Relaxed crystal structures

Ca5O4(OH)2 (P-3m1), relaxed in r2SCAN+rVV10:
{"group": "P-3m1", "cell": {"a": 3.416, "c": 16.144}, "sites": [["Ca", "1a", 0, 0, 0], ["Ca", "2d", "1/3", "2/3", 0.1699], ["Ca", "2d", "1/3", "2/3", 0.6595], ["O", "2c", 0, 0, 0.2549], ["O", "2d", "1/3", "2/3", 0.4149], ["O", "2d", "1/3", "2/3", 0.9151], ["H", "2d", "1/3", "2/3", 0.4744]]}

Na3Ca3AlAs4 (P63mc), relaxed in r2SCAN+rVV10:
{"group": "P6_3mc", "cell": {"a": 9.355, "c": 7.165}, "sites": [["Na", "6c", 0.1364, 0.8636, 0], ["Ca", "6c", 0.4752, 0.5248, 0.3289], ["Al", "2b", "1/3", "2/3", 0.7067], ["As", "2b", "1/3", "2/3", 0.0563], ["As", "6c", 0.1899, 0.8101, 0.6005]]}

Ca2NCl (R-3m), relaxed in r2SCAN+rVV10:
{"group": "R-3m", "cell": {"a": 3.633, "c": 19.61}, "sites": [["Ca", "6c", 0, 0, 0.271], ["N", "3a", 0, 0, 0], ["Cl", "3b", 0, 0, 0.5]]}

LiCa2C3H (P4/mbm), relaxed in r2SCAN+rVV10:
{"group": "P4/mbm", "cell": {"a": 6.768, "c": 3.743}, "sites": [["Li", "2a", 0, 0, 0], ["Ca", "4h", 0.1811, 0.6811, 0.5], ["C", "2d", 0, 0.5, 0], ["C", "4g", 0.3619, 0.8619, 0], ["H", "2b", 0, 0, 0.5]]}
